Relaxed structures: Fm-3m GeTe(100) on Pm-3m BaZrO3(100)

5 cells of GeTe(100) on 5 of BaZrO3(100), with [03-1] along [012]; the film is strained by −0.2% and −0.2% in the plane and +0.2% along its normal. The learned potential PET-MAD placed the film on the substrate, for up to three pairs of terminations. DFT then relaxed up to 6 Å on each side of the interface, with the rest of the substrate held and the rest of the film rigid, and the same atoms of each slab alone.

The interface (25 Ba, 40 Ge, 75 O, 40 Te and 25 Zr atoms), relaxed in r2SCAN+rVV10:
205
Lattice="4.1947 8.3894 0 -8.3894 4.1947 0 0 0 56" pbc="T T F"
Zr -2.099 2.093 6.65
O 0.002 2.095 6.622
O -6.289 4.192 6.623
O -2.094 4.192 6.623
Zr -6.294 6.288 6.65
O -4.192 6.289 6.622
Zr -2.099 6.288 6.65
O 0.002 6.289 6.622
Zr 2.096 6.288 6.65
O -6.289 8.387 6.623
O -2.094 8.387 6.623
O 2.101 8.387 6.623
O -4.192 10.484 6.622
Zr -2.099 10.483 6.65
O 0.002 10.484 6.622
O -2.095 2.096 8.633
Ba -4.197 4.192 8.557
Ba -0.002 4.192 8.557
O -6.29 6.29 8.633
O -2.095 6.29 8.633
O 2.1 6.291 8.633
Ba -4.197 8.387 8.557
Ba -0.002 8.387 8.557
Ba 4.193 8.387 8.557
O -2.095 10.485 8.633
O 0.001 2.095 10.743
O -6.289 4.194 10.745
O -2.094 4.194 10.745
O -4.193 6.289 10.743
O 0.001 6.289 10.743
O -6.289 8.388 10.745
O -2.094 8.388 10.745
O 2.1 8.388 10.745
O -4.193 10.484 10.743
O 0.001 10.484 10.743
Zr -2.1 2.096 10.752
Zr -6.294 6.291 10.752
Zr -2.1 6.291 10.752
Zr 2.095 6.291 10.752
Zr -2.1 10.486 10.752
Ba 0 0 12.828
O -2.097 2.097 12.828
Ba -4.195 4.195 12.828
Ba 0 4.195 12.828
O -6.292 6.292 12.828
O -2.097 6.292 12.828
O 2.097 6.292 12.828
Ba -4.195 8.389 12.828
Ba 0 8.389 12.828
O -2.097 10.487 12.828
O -4.195 2.097 14.925
Zr -2.097 2.097 14.925
O 0 2.097 14.925
O -6.292 4.195 14.925
O -2.097 4.195 14.925
O 2.097 4.195 14.925
Zr -6.292 6.292 14.925
O -4.195 6.292 14.925
Zr -2.097 6.292 14.925
O 0 6.292 14.925
Zr 2.097 6.292 14.925
O -2.097 8.389 14.925
O 2.097 8.389 14.925
O -4.195 10.487 14.925
Zr -2.097 10.487 14.925
Ba 0 0 17.022
O -2.097 2.097 17.022
Ba -4.195 4.195 17.022
Ba 0 4.195 17.022
O -6.292 6.292 17.022
O -2.097 6.292 17.022
O 2.097 6.292 17.022
Ba -4.195 8.389 17.022
Ba 0 8.389 17.022
O -2.097 10.487 17.022
O -4.195 2.097 19.12
Zr -2.097 2.097 19.12
O 0 2.097 19.12
O -6.292 4.195 19.12
O -2.097 4.195 19.12
O 2.097 4.195 19.12
Zr -6.292 6.292 19.12
O -4.195 6.292 19.12
Zr -2.097 6.292 19.12
O 0 6.292 19.12
Zr 2.097 6.292 19.12
O -2.097 8.389 19.12
O 2.097 8.389 19.12
O -4.195 10.487 19.12
Zr -2.097 10.487 19.12
Ba -0.033 0.032 21.192
O -2.159 2.059 21.195
Ba -4.164 4.228 21.191
Ba 0.002 4.194 21.21
O -6.256 6.234 21.195
O 2.157 6.329 21.196
O -2.136 6.356 21.195
Ba -4.228 8.355 21.192
Ba 0.035 8.357 21.191
O -2.099 10.485 21.292
O 0.003 2.069 23.2
O -2.125 4.19 23.197
O -0.004 6.32 23.198
O -6.264 8.392 23.204
Zr -2.101 2.094 23.348
O -4.195 6.29 23.319
Zr -2.096 6.298 23.344
O 2.099 8.388 23.32
Zr -2.1 10.486 23.318
Zr -6.294 6.284 23.351
Zr 2.108 6.287 23.35
O -6.276 4.165 23.483
O -2.114 8.418 23.497
O -4.166 10.499 23.493
O -0.03 10.466 23.491
O -1.925 2.153 25.343
Ba -4.047 4.216 25.322
Ba -0.004 4.198 25.251
O -2.054 6.118 25.342
O 1.91 6.252 25.343
O -6.343 6.468 25.345
Ba 0.04 8.241 25.328
Ba -4.326 8.334 25.349
Ba -0.03 0.132 25.35
O -2.114 10.517 25.787
Ge -2.074 10.461 27.589
Te -5.737 4.909 28.505
Te -2.354 7.427 28.531
Te 0.967 9.924 28.549
Te -4.912 10.732 28.476
Ge -0.468 1.276 28.721
Te 0.126 4.038 28.676
Ge -2.87 4.699 28.719
Ge 0.584 7.066 28.73
Ge -5.488 7.823 28.721
Ge -4.862 10.803 31.327
Ge -5.824 4.882 31.367
Ge -2.418 7.565 31.363
Ge 0.843 10.024 31.398
Te -0.284 1.089 31.462
Ge 0.077 4.144 31.537
Te -2.805 4.479 31.475
Te 0.582 6.985 31.488
Te -5.302 7.808 31.471
Te -1.956 10.347 31.568
Ge -0.292 1.121 34.52
Te 0.128 4.058 34.52
Ge -2.809 4.477 34.52
Te -5.745 4.896 34.52
Ge 0.547 6.994 34.52
Te -2.389 7.413 34.52
Ge -5.326 7.833 34.52
Te 0.967 9.93 34.52
Ge -1.97 10.35 34.52
Te -4.906 10.769 34.52
Te -0.292 1.121 37.498
Ge 0.128 4.058 37.498
Te -2.809 4.477 37.498
Ge -5.745 4.896 37.498
Te 0.547 6.994 37.498
Ge -2.389 7.413 37.498
Te -5.326 7.833 37.498
Ge 0.967 9.93 37.498
Te -1.97 10.35 37.498
Ge -4.906 10.769 37.498
Ge -0.292 1.121 40.476
Te 0.128 4.058 40.476
Ge -2.809 4.477 40.476
Te -5.745 4.896 40.476
Ge 0.547 6.994 40.476
Te -2.389 7.413 40.476
Ge -5.326 7.833 40.476
Te 0.967 9.93 40.476
Ge -1.97 10.35 40.476
Te -4.906 10.769 40.476
Te -0.292 1.121 43.455
Ge 0.128 4.058 43.455
Te -2.809 4.477 43.455
Ge -5.745 4.896 43.455
Te 0.547 6.994 43.455
Ge -2.389 7.413 43.455
Te -5.326 7.833 43.455
Ge 0.967 9.93 43.455
Te -1.97 10.35 43.455
Ge -4.906 10.769 43.455
Te 0.182 3.982 46.475
Te -5.69 4.821 46.475
Te -2.334 7.338 46.475
Te 1.021 9.855 46.475
Te -4.851 10.694 46.475
Ge -0.349 1.195 46.591
Ge -2.865 4.55 46.591
Ge 0.49 7.067 46.591
Ge -5.382 7.906 46.591
Ge -2.026 10.423 46.591
Ge -3.323 1.684 49.258
Ge 0.033 4.2 49.258
Ge -5.84 5.039 49.258
Ge -2.484 7.556 49.258
Ge -5.001 10.912 49.258
Te -0.225 1.028 49.437
Te -2.742 4.383 49.437
Te 0.614 6.9 49.437
Te -5.259 7.739 49.437
Te -1.903 10.256 49.437

The strained slab of Fm-3m GeTe(100) alone (40 Ge and 40 Te atoms), relaxed in r2SCAN+rVV10:
80
Lattice="4.1947 8.3894 0 -8.3894 4.1947 0 0 0 34.56" pbc="T T F"
Te 0.152 4.033 6.806
Te -5.72 4.872 6.806
Te -2.365 7.389 6.806
Te 0.991 9.906 6.806
Te -4.881 10.745 6.806
Ge -0.42 1.267 7.012
Ge -2.937 4.622 7.012
Ge 0.419 7.139 7.012
Ge -5.454 7.978 7.012
Ge -2.098 10.495 7.012
Ge 0.047 4.152 9.655
Ge -5.826 4.991 9.655
Ge -2.47 7.508 9.655
Ge 0.886 10.025 9.655
Ge -4.987 10.864 9.655
Te -0.285 1.1 9.783
Te -2.802 4.456 9.783
Te 0.554 6.973 9.783
Te -5.318 7.812 9.783
Te -1.963 10.328 9.783
Ge -0.318 1.144 12.812
Te 0.102 4.08 12.812
Ge -2.834 4.5 12.812
Te -5.771 4.919 12.812
Ge 0.521 7.017 12.812
Te -2.415 7.436 12.812
Ge -5.351 7.856 12.812
Te 0.941 9.953 12.812
Ge -1.995 10.373 12.812
Te -4.932 10.792 12.812
Te -0.318 1.144 15.79
Ge 0.102 4.08 15.79
Te -2.834 4.5 15.79
Ge -5.771 4.919 15.79
Te 0.521 7.017 15.79
Ge -2.415 7.436 15.79
Te -5.351 7.856 15.79
Ge 0.941 9.953 15.79
Te -1.995 10.373 15.79
Ge -4.932 10.792 15.79
Ge -0.318 1.144 18.768
Te 0.102 4.08 18.768
Ge -2.834 4.5 18.768
Te -5.771 4.919 18.768
Ge 0.521 7.017 18.768
Te -2.415 7.436 18.768
Ge -5.351 7.856 18.768
Te 0.941 9.953 18.768
Ge -1.995 10.373 18.768
Te -4.932 10.792 18.768
Te -0.318 1.144 21.747
Ge 0.102 4.08 21.747
Te -2.834 4.5 21.747
Ge -5.771 4.919 21.747
Te 0.521 7.017 21.747
Ge -2.415 7.436 21.747
Te -5.351 7.856 21.747
Ge 0.941 9.953 21.747
Te -1.995 10.373 21.747
Ge -4.932 10.792 21.747
Te 0.157 4.005 24.767
Te -5.716 4.844 24.767
Te -2.36 7.361 24.767
Te 0.996 9.878 24.767
Te -4.877 10.717 24.767
Ge -0.374 1.218 24.883
Ge -2.891 4.573 24.883
Ge 0.465 7.09 24.883
Ge -5.408 7.929 24.883
Ge -2.052 10.446 24.883
Ge -3.349 1.707 27.549
Ge 0.007 4.223 27.549
Ge -5.866 5.062 27.549
Ge 3.363 6.74 27.549
Ge -2.51 7.579 27.549
Te -0.251 1.051 27.729
Te -2.768 4.406 27.729
Te 0.588 6.923 27.729
Te -5.285 7.762 27.729
Te -1.929 10.279 27.729

The interface (25 Ba, 40 Ge, 75 O, 40 Te and 25 Zr atoms), relaxed in r2SCAN+rVV10:
205
Lattice="4.1947 8.3894 0 -8.3894 4.1947 0 0 0 56" pbc="T T F"
O -2.106 2.092 6.674
O -6.301 6.287 6.674
O -2.106 6.287 6.674
O 2.089 6.287 6.674
O -2.106 10.481 6.674
Ba -8.383 4.197 6.824
Ba -4.188 4.197 6.824
Ba 0.007 4.197 6.824
Ba -4.188 8.392 6.824
Ba 0.007 8.392 6.824
Zr -2.097 2.097 8.716
O -0.001 2.091 8.742
O -6.294 4.192 8.741
O -2.1 4.192 8.741
O 2.095 4.192 8.741
Zr -6.291 6.291 8.716
O -4.196 6.285 8.742
Zr -2.097 6.291 8.716
O -0.001 6.285 8.742
Zr 2.098 6.291 8.716
O -2.1 8.387 8.741
O 2.095 8.387 8.741
O -4.196 10.48 8.742
Zr -2.097 10.486 8.716
O -0.001 10.48 8.742
Ba 0 -0.001 10.889
O -2.098 2.096 10.866
Ba -4.195 4.194 10.889
Ba 0 4.194 10.889
O -6.293 6.29 10.866
O -2.098 6.29 10.866
O 2.097 6.29 10.866
Ba -4.194 8.389 10.889
Ba 0 8.389 10.889
O -2.098 10.485 10.866
O -4.195 2.097 12.956
Zr -2.097 2.097 12.956
O 0 2.097 12.956
O -6.292 4.195 12.956
O -2.097 4.195 12.956
O 2.097 4.195 12.956
Zr -6.292 6.292 12.956
O -4.195 6.292 12.956
Zr -2.097 6.292 12.956
O 0 6.292 12.956
Zr 2.097 6.292 12.956
O -2.097 8.389 12.956
O 2.097 8.389 12.956
O -4.195 10.487 12.956
Zr -2.097 10.487 12.956
Ba 0 0 15.053
O -2.097 2.097 15.053
Ba -4.195 4.195 15.053
Ba 0 4.195 15.053
O -6.292 6.292 15.053
O -2.097 6.292 15.053
O 2.097 6.292 15.053
Ba -4.195 8.389 15.053
Ba 0 8.389 15.053
O -2.097 10.487 15.053
O -4.195 2.097 17.151
Zr -2.097 2.097 17.151
O 0 2.097 17.151
O -6.292 4.195 17.151
O -2.097 4.195 17.151
O 2.097 4.195 17.151
Zr -6.292 6.292 17.151
O -4.195 6.292 17.151
Zr -2.097 6.292 17.151
O 0 6.292 17.151
Zr 2.097 6.292 17.151
O -2.097 8.389 17.151
O 2.097 8.389 17.151
O -4.195 10.487 17.151
Zr -2.097 10.487 17.151
Ba 0 0 19.248
O -2.097 2.097 19.248
Ba -4.195 4.195 19.248
Ba 0 4.195 19.248
O -6.292 6.292 19.248
O -2.097 6.292 19.248
O 2.097 6.292 19.248
Ba -4.195 8.389 19.248
Ba 0 8.389 19.248
O -2.097 10.487 19.248
O -4.192 2.095 21.326
Zr -2.094 2.095 21.327
O 0.005 2.087 21.315
O -2.085 4.193 21.325
Zr -6.293 6.307 21.331
O -4.195 6.288 21.338
Zr -2.097 6.292 21.326
O 0 6.295 21.33
Zr 2.096 6.277 21.331
O -6.29 8.39 21.265
O -2.109 8.388 21.327
O -4.201 10.498 21.318
Zr -2.101 10.49 21.324
O -6.289 4.209 21.371
O 2.097 8.377 21.376
O -2.046 2.13 23.427
O -2.086 6.279 23.444
O -2.135 10.465 23.406
Ba -4.178 4.19 23.463
Ba -0.028 4.202 23.488
O 2.094 6.114 23.476
O -6.313 6.48 23.475
Ba -4.176 8.383 23.482
Ba -0.012 8.392 23.461
Ba 4.192 8.389 23.461
O -4.199 2.103 25.245
O -6.293 4.183 25.292
O -2.066 8.386 25.329
O 2.092 8.403 25.319
Zr -2.113 2.141 25.43
O 0.004 2.122 25.425
O -2.123 4.2 25.385
O -4.206 6.294 25.391
O 0.018 6.278 25.429
Zr -2.09 10.436 25.404
O -4.189 10.473 25.357
Zr -6.297 6.166 25.467
Zr -2.102 6.291 25.451
Zr 2.105 6.412 25.472
O -6.235 8.398 26.097
Ge -6.09 8.371 27.944
Te -3.831 1.933 28.46
Te -0.531 4.46 28.469
Te -6.39 5.335 28.536
Te 2.832 6.995 28.5
Te -3.039 7.785 28.463
Ge -2.809 10.981 28.522
Ge -0.944 1.661 28.637
Ge -3.532 4.986 28.62
Ge -0.23 7.556 28.614
Ge -3.913 2.045 31.305
Ge -0.512 4.542 31.265
Ge -3.156 7.906 31.306
Te -2.62 10.741 31.271
Te -0.934 1.511 31.42
Te -3.448 4.868 31.405
Ge 2.73 7.019 31.396
Te -0.108 7.383 31.406
Ge -6.424 5.465 31.456
Te -5.973 8.238 31.523
Ge -0.941 1.528 34.446
Te -3.877 1.947 34.446
Te -0.521 4.464 34.446
Ge -3.457 4.883 34.446
Te -6.394 5.303 34.446
Te 2.835 6.981 34.446
Ge -0.102 7.4 34.446
Te -3.038 7.82 34.446
Ge -5.974 8.239 34.446
Ge -2.619 10.756 34.446
Te -0.941 1.528 37.424
Ge -3.877 1.947 37.424
Ge -0.521 4.464 37.424
Te -3.457 4.883 37.424
Ge -6.394 5.303 37.424
Ge 2.835 6.981 37.424
Te -0.102 7.4 37.424
Ge -3.038 7.82 37.424
Te -5.974 8.239 37.424
Te -2.619 10.756 37.424
Ge -0.941 1.528 40.402
Te -3.877 1.947 40.402
Te -0.521 4.464 40.402
Ge -3.457 4.883 40.402
Te -6.394 5.303 40.402
Te 2.835 6.981 40.402
Ge -0.102 7.4 40.402
Te -3.038 7.82 40.402
Ge -5.974 8.239 40.402
Ge -2.619 10.756 40.402
Te -0.941 1.528 43.381
Ge -3.877 1.947 43.381
Ge -0.521 4.464 43.381
Te -3.457 4.883 43.381
Ge -6.394 5.303 43.381
Ge 2.835 6.981 43.381
Te -0.102 7.4 43.381
Ge -3.038 7.82 43.381
Te -5.974 8.239 43.381
Te -2.619 10.756 43.381
Te -0.466 4.389 46.401
Te -6.339 5.228 46.401
Te 2.889 6.906 46.401
Te -2.983 7.745 46.401
Te 0.373 10.261 46.401
Ge -0.998 1.601 46.517
Ge -3.514 4.957 46.517
Ge -0.159 7.474 46.517
Ge -6.031 8.312 46.517
Ge -2.675 10.829 46.517
Ge -3.972 2.09 49.183
Ge -0.616 4.607 49.183
Ge -6.489 5.446 49.183
Ge 2.74 7.124 49.183
Ge -3.133 7.963 49.183
Te -0.874 1.434 49.363
Te -3.391 4.79 49.363
Te -0.035 7.306 49.363
Te -5.908 8.145 49.363
Te -2.552 10.662 49.363
